Relaxed structures from a DFT study of Ru(acac)(CO) adsorbed on Ru(10-11)

They can include metastable forms and reference structures, such as a clean host or a free molecule. Learned potentials proposed many of the starting structures, and made any amorphous part.

A slab (C6H7O3Ru97), relaxed in rev-vdW-DF2 with the first 48 atoms held:
113
Lattice="12.7002 0 0 -2.2867 12.4927 0 0 0 25" pbc="T T F"
Ru -0.196 1.928 6
Ru 6.154 1.928 6
Ru 1.54 4.01 6
Ru 7.89 4.01 6
Ru 3.275 6.092 6
Ru 9.625 6.092 6
Ru -1.339 8.174 6
Ru 5.011 8.174 6
Ru 0.396 10.256 6
Ru 6.746 10.256 6
Ru 2.132 12.338 6
Ru 8.482 12.338 6
Ru 2.401 1.528 6.343
Ru 8.751 1.528 6.343
Ru 4.136 3.61 6.343
Ru 10.486 3.61 6.343
Ru -0.478 5.692 6.343
Ru 5.872 5.692 6.343
Ru 1.257 7.774 6.343
Ru 7.607 7.774 6.343
Ru 2.993 9.856 6.343
Ru 9.343 9.856 6.343
Ru -1.622 11.938 6.343
Ru 4.728 11.938 6.343
Ru 4.419 1.61 8.058
Ru 10.769 1.61 8.058
Ru -0.196 3.692 8.058
Ru 6.154 3.692 8.058
Ru 1.54 5.774 8.058
Ru 7.89 5.774 8.058
Ru 3.275 7.856 8.058
Ru 9.625 7.856 8.058
Ru -1.339 9.939 8.058
Ru 5.011 9.939 8.058
Ru 0.396 12.021 8.058
Ru 6.746 12.021 8.058
Ru 0.665 1.21 8.401
Ru 7.015 1.21 8.401
Ru 2.401 3.292 8.401
Ru 8.751 3.292 8.401
Ru 4.136 5.374 8.401
Ru 10.486 5.374 8.401
Ru -0.478 7.456 8.401
Ru 5.872 7.456 8.401
Ru 1.257 9.539 8.401
Ru 7.607 9.539 8.401
Ru 2.993 11.621 8.401
Ru 9.343 11.621 8.401
Ru 4.42 3.381 10.127
Ru 6.141 5.47 10.142
Ru 1.529 7.546 10.145
Ru 7.885 7.543 10.147
Ru 3.272 9.627 10.149
Ru 9.608 9.63 10.146
Ru -1.345 11.709 10.138
Ru 2.666 1.306 10.168
Ru 9.013 1.302 10.151
Ru 10.766 3.367 10.162
Ru -0.187 5.464 10.158
Ru 4.997 11.704 10.151
Ru 5.252 0.902 10.487
Ru 11.618 0.889 10.468
Ru 0.652 2.986 10.498
Ru 7.021 2.979 10.492
Ru 8.767 5.05 10.494
Ru 2.398 5.058 10.482
Ru 4.127 7.141 10.482
Ru 10.494 7.127 10.485
Ru -0.485 9.244 10.472
Ru 5.864 9.224 10.473
Ru 1.247 11.326 10.489
Ru 7.6 11.313 10.48
Ru 7.283 0.952 12.142
Ru 4.429 5.126 12.145
Ru 6.165 7.215 12.141
Ru -0.171 7.271 12.135
Ru 1.56 9.298 12.138
Ru 7.901 9.29 12.142
Ru 3.309 11.354 12.144
Ru 9.645 11.363 12.141
Ru 0.956 0.952 12.219
Ru 9.011 3.027 12.189
Ru 2.688 3.061 12.195
Ru 10.808 5.134 12.172
Ru 9.844 0.513 12.406
Ru 5.285 2.694 12.413
Ru 6.987 4.768 12.411
Ru 8.732 6.837 12.411
Ru 2.399 6.857 12.413
Ru 4.125 8.907 12.427
Ru 10.46 8.909 12.414
Ru -0.502 10.94 12.416
Ru 5.854 10.982 12.424
Ru 3.612 0.53 12.489
Ru 11.556 2.54 12.483
Ru 0.729 4.823 12.523
C 2.143 1.434 13.96
Ru 0.814 2.851 14.089
H 9.395 3.444 14.279
C 10.518 3.353 14.261
C 11.162 4.719 14.257
O -0.122 4.667 14.408
O 3.01 0.808 14.592
H 9.494 5.84 15.069
H 11.054 6.711 15.093
H 9.024 1.284 15.167
C 10.943 2.29 15.171
C 10.579 5.729 15.227
O 12.157 2.147 15.53
C 9.925 1.377 15.791
H 10.361 0.388 15.979
H 10.75 5.392 16.267
H 9.62 1.807 16.762

A slab (C6H7O3Ru97), relaxed in rev-vdW-DF2 with the first 48 atoms held:
113
Lattice="12.7002 0 0 -2.2867 12.4927 0 0 0 25" pbc="T T F"
Ru -0.196 1.928 6
Ru 6.154 1.928 6
Ru 1.54 4.01 6
Ru 7.89 4.01 6
Ru 3.275 6.092 6
Ru 9.625 6.092 6
Ru -1.339 8.174 6
Ru 5.011 8.174 6
Ru 0.396 10.256 6
Ru 6.746 10.256 6
Ru 2.132 12.338 6
Ru 8.482 12.338 6
Ru 2.401 1.528 6.343
Ru 8.751 1.528 6.343
Ru 4.136 3.61 6.343
Ru 10.486 3.61 6.343
Ru -0.478 5.692 6.343
Ru 5.872 5.692 6.343
Ru 1.257 7.774 6.343
Ru 7.607 7.774 6.343
Ru 2.993 9.856 6.343
Ru 9.343 9.856 6.343
Ru -1.622 11.938 6.343
Ru 4.728 11.938 6.343
Ru 4.419 1.61 8.058
Ru 10.769 1.61 8.058
Ru -0.196 3.692 8.058
Ru 6.154 3.692 8.058
Ru 1.54 5.774 8.058
Ru 7.89 5.774 8.058
Ru 3.275 7.856 8.058
Ru 9.625 7.856 8.058
Ru -1.339 9.939 8.058
Ru 5.011 9.939 8.058
Ru 0.396 12.021 8.058
Ru 6.746 12.021 8.058
Ru 0.665 1.21 8.401
Ru 7.015 1.21 8.401
Ru 2.401 3.292 8.401
Ru 8.751 3.292 8.401
Ru 4.136 5.374 8.401
Ru 10.486 5.374 8.401
Ru -0.478 7.456 8.401
Ru 5.872 7.456 8.401
Ru 1.257 9.539 8.401
Ru 7.607 9.539 8.401
Ru 2.993 11.621 8.401
Ru 9.343 11.621 8.401
Ru 2.667 1.3 10.146
Ru 10.762 3.38 10.142
Ru -0.209 5.474 10.145
Ru 1.541 7.544 10.15
Ru 7.867 7.553 10.148
Ru 3.263 9.624 10.111
Ru 5.006 11.705 10.132
Ru 9.029 1.298 10.17
Ru 4.41 3.382 10.156
Ru 6.145 5.475 10.168
Ru 9.624 9.627 10.151
Ru -1.344 11.701 10.151
Ru 5.272 0.905 10.459
Ru 11.617 0.897 10.488
Ru 0.651 2.98 10.479
Ru 7.01 2.985 10.486
Ru 2.414 5.068 10.512
Ru 8.728 5.067 10.473
Ru 4.131 7.128 10.494
Ru 10.47 7.138 10.479
Ru -0.484 9.219 10.472
Ru 5.868 9.236 10.483
Ru 1.255 11.305 10.471
Ru 7.604 11.32 10.488
Ru 0.963 0.95 12.144
Ru 2.676 3.026 12.139
Ru 10.78 5.126 12.142
Ru -0.184 7.211 12.136
Ru 1.554 9.293 12.125
Ru 7.922 9.3 12.142
Ru 9.674 11.347 12.144
Ru 3.308 11.368 12.132
Ru 7.304 0.963 12.2
Ru 9.061 3.047 12.215
Ru 4.469 5.091 12.217
Ru 6.17 7.253 12.18
Ru 3.52 0.553 12.408
Ru 5.198 2.512 12.442
Ru 11.666 2.688 12.416
Ru 0.626 4.738 12.412
Ru 8.758 6.838 12.409
Ru 10.486 8.904 12.429
Ru -0.476 10.977 12.428
Ru 5.865 10.986 12.404
Ru 9.967 0.514 12.482
Ru 7.121 4.801 12.487
Ru 2.395 6.806 12.546
Ru 4.106 8.991 12.476
C 8.632 1.72 13.833
O 4.888 7.719 13.901
Ru 7.049 2.874 14.072
C 4.025 6.647 14.143
H 1.814 7.166 14.336
C 4.837 5.443 14.374
H 5.906 5.707 14.47
O 9.375 1.06 14.587
C 2.801 7.001 14.939
H 2.41 4.149 14.987
C 4.575 4.21 15.033
O 5.602 3.462 15.328
H 2.943 7.979 15.421
H 3.209 2.652 15.554
C 3.254 3.748 15.566
H 2.525 6.232 15.668
H 3.16 4.078 16.617

A slab (C6H7O3Ru97), relaxed in rev-vdW-DF2 with the first 48 atoms held:
113
Lattice="12.7002 0 0 -2.2867 12.4927 0 0 0 25" pbc="T T F"
Ru -0.196 1.928 6
Ru 6.154 1.928 6
Ru 1.54 4.01 6
Ru 7.89 4.01 6
Ru 3.275 6.092 6
Ru 9.625 6.092 6
Ru -1.339 8.174 6
Ru 5.011 8.174 6
Ru 0.396 10.256 6
Ru 6.746 10.256 6
Ru 2.132 12.338 6
Ru 8.482 12.338 6
Ru 2.401 1.528 6.343
Ru 8.751 1.528 6.343
Ru 4.136 3.61 6.343
Ru 10.486 3.61 6.343
Ru -0.478 5.692 6.343
Ru 5.872 5.692 6.343
Ru 1.257 7.774 6.343
Ru 7.607 7.774 6.343
Ru 2.993 9.856 6.343
Ru 9.343 9.856 6.343
Ru -1.622 11.938 6.343
Ru 4.728 11.938 6.343
Ru 4.419 1.61 8.058
Ru 10.769 1.61 8.058
Ru -0.196 3.692 8.058
Ru 6.154 3.692 8.058
Ru 1.54 5.774 8.058
Ru 7.89 5.774 8.058
Ru 3.275 7.856 8.058
Ru 9.625 7.856 8.058
Ru -1.339 9.939 8.058
Ru 5.011 9.939 8.058
Ru 0.396 12.021 8.058
Ru 6.746 12.021 8.058
Ru 0.665 1.21 8.401
Ru 7.015 1.21 8.401
Ru 2.401 3.292 8.401
Ru 8.751 3.292 8.401
Ru 4.136 5.374 8.401
Ru 10.486 5.374 8.401
Ru -0.478 7.456 8.401
Ru 5.872 7.456 8.401
Ru 1.257 9.539 8.401
Ru 7.607 9.539 8.401
Ru 2.993 11.621 8.401
Ru 9.343 11.621 8.401
Ru 9.027 1.3 10.149
Ru 7.894 7.54 10.123
Ru 1.541 7.552 10.15
Ru 2.677 1.297 10.153
Ru 4.418 3.365 10.163
Ru 10.763 3.376 10.156
Ru -0.21 5.469 10.15
Ru 6.149 5.47 10.172
Ru 3.263 9.632 10.151
Ru 9.619 9.63 10.151
Ru -1.345 11.706 10.152
Ru 5.001 11.704 10.15
Ru 5.27 0.888 10.455
Ru 11.624 0.896 10.481
Ru 0.654 2.982 10.478
Ru 6.997 2.995 10.487
Ru 2.402 5.066 10.483
Ru 8.738 5.065 10.472
Ru 4.141 7.129 10.495
Ru 10.478 7.147 10.481
Ru -0.487 9.222 10.481
Ru 5.877 9.22 10.463
Ru 1.252 11.304 10.486
Ru 7.596 11.311 10.487
Ru 0.96 0.95 12.141
Ru 7.31 0.96 12.138
Ru 2.683 3.018 12.133
Ru 9.063 3.033 12.14
Ru 10.78 5.128 12.144
Ru -0.18 7.203 12.14
Ru 1.545 9.286 12.142
Ru 7.899 9.292 12.132
Ru 3.292 11.401 12.139
Ru 9.648 11.366 12.146
Ru 4.372 5.098 12.163
Ru 6.163 7.255 12.19
Ru 3.533 0.573 12.423
Ru 9.882 0.585 12.422
Ru 11.626 2.66 12.43
Ru 0.644 4.743 12.413
Ru 8.742 6.849 12.409
Ru 10.468 8.907 12.426
Ru -0.483 10.99 12.426
Ru 5.867 11.009 12.428
Ru 5.305 2.648 12.517
Ru 7.095 4.724 12.489
Ru 2.357 6.781 12.476
Ru 4.175 8.935 12.546
Ru 4.564 6.861 14.089
O 4.272 4.774 14.187
C 5.223 3.764 14.426
C 3.791 8.698 14.487
C 6.613 4.275 14.607
H 7.325 3.483 14.867
H 3.714 2.447 15.261
C 6.91 5.52 15.265
O 6.092 6.495 15.414
H 5.397 1.912 15.544
C 4.735 2.788 15.483
O 3.361 9.116 15.51
H 8.975 4.942 15.588
H 8.649 6.709 15.684
C 8.257 5.707 15.91
H 4.734 3.288 16.47
H 8.13 5.645 17.004

A slab (C6H7O3Ru97), relaxed in rev-vdW-DF2 with the first 48 atoms held:
113
Lattice="12.7002 0 0 -2.2867 12.4927 0 0 0 25" pbc="T T F"
Ru -0.196 1.928 6
Ru 6.154 1.928 6
Ru 1.54 4.01 6
Ru 7.89 4.01 6
Ru 3.275 6.092 6
Ru 9.625 6.092 6
Ru -1.339 8.174 6
Ru 5.011 8.174 6
Ru 0.396 10.256 6
Ru 6.746 10.256 6
Ru 2.132 12.338 6
Ru 8.482 12.338 6
Ru 2.401 1.528 6.343
Ru 8.751 1.528 6.343
Ru 4.136 3.61 6.343
Ru 10.486 3.61 6.343
Ru -0.478 5.692 6.343
Ru 5.872 5.692 6.343
Ru 1.257 7.774 6.343
Ru 7.607 7.774 6.343
Ru 2.993 9.856 6.343
Ru 9.343 9.856 6.343
Ru -1.622 11.938 6.343
Ru 4.728 11.938 6.343
Ru 4.419 1.61 8.058
Ru 10.769 1.61 8.058
Ru -0.196 3.692 8.058
Ru 6.154 3.692 8.058
Ru 1.54 5.774 8.058
Ru 7.89 5.774 8.058
Ru 3.275 7.856 8.058
Ru 9.625 7.856 8.058
Ru -1.339 9.939 8.058
Ru 5.011 9.939 8.058
Ru 0.396 12.021 8.058
Ru 6.746 12.021 8.058
Ru 0.665 1.21 8.401
Ru 7.015 1.21 8.401
Ru 2.401 3.292 8.401
Ru 8.751 3.292 8.401
Ru 4.136 5.374 8.401
Ru 10.486 5.374 8.401
Ru -0.478 7.456 8.401
Ru 5.872 7.456 8.401
Ru 1.257 9.539 8.401
Ru 7.607 9.539 8.401
Ru 2.993 11.621 8.401
Ru 9.343 11.621 8.401
Ru 2.668 1.299 10.147
Ru 4.412 3.377 10.149
Ru 10.761 3.381 10.144
Ru -0.209 5.472 10.149
Ru 1.538 7.551 10.127
Ru 7.867 7.552 10.147
Ru 3.26 9.627 10.105
Ru 5.006 11.704 10.133
Ru 9.029 1.298 10.172
Ru 6.147 5.476 10.164
Ru 9.625 9.626 10.154
Ru -1.343 11.699 10.155
Ru 5.273 0.902 10.46
Ru 11.615 0.897 10.491
Ru 0.65 2.976 10.476
Ru 7.009 2.986 10.487
Ru 2.412 5.07 10.502
Ru 8.728 5.069 10.475
Ru 4.132 7.125 10.493
Ru 10.472 7.142 10.484
Ru -0.483 9.217 10.474
Ru 5.869 9.235 10.484
Ru 1.25 11.306 10.472
Ru 7.603 11.32 10.49
Ru 0.963 0.95 12.143
Ru 2.676 3.023 12.134
Ru 10.785 5.129 12.146
Ru -0.147 7.205 12.137
Ru 1.56 9.273 12.123
Ru 7.922 9.299 12.142
Ru 9.673 11.345 12.147
Ru 3.307 11.362 12.133
Ru 7.301 0.964 12.201
Ru 9.057 3.051 12.216
Ru 4.455 5.093 12.194
Ru 6.163 7.256 12.189
Ru 3.52 0.552 12.409
Ru 5.194 2.514 12.439
Ru 11.668 2.691 12.418
Ru 0.64 4.745 12.418
Ru 8.753 6.838 12.409
Ru 10.489 8.901 12.43
Ru -0.475 10.975 12.429
Ru 5.863 10.984 12.405
Ru 9.964 0.517 12.484
Ru 7.112 4.803 12.485
Ru 2.423 6.792 12.533
Ru 4.093 8.981 12.48
C 8.62 1.732 13.837
O 4.889 7.749 13.893
Ru 7.032 2.887 14.072
C 3.967 6.712 14.191
C 4.792 5.478 14.334
H 5.865 5.738 14.433
O 9.366 1.068 14.583
H 2.381 4.235 14.994
C 4.54 4.253 15.01
H 2.657 8.122 15.2
O 5.562 3.493 15.295
C 3.06 7.112 15.353
H 2.216 6.42 15.479
H 3.155 2.717 15.555
C 3.221 3.812 15.562
H 3.654 7.111 16.286
H 3.146 4.153 16.61
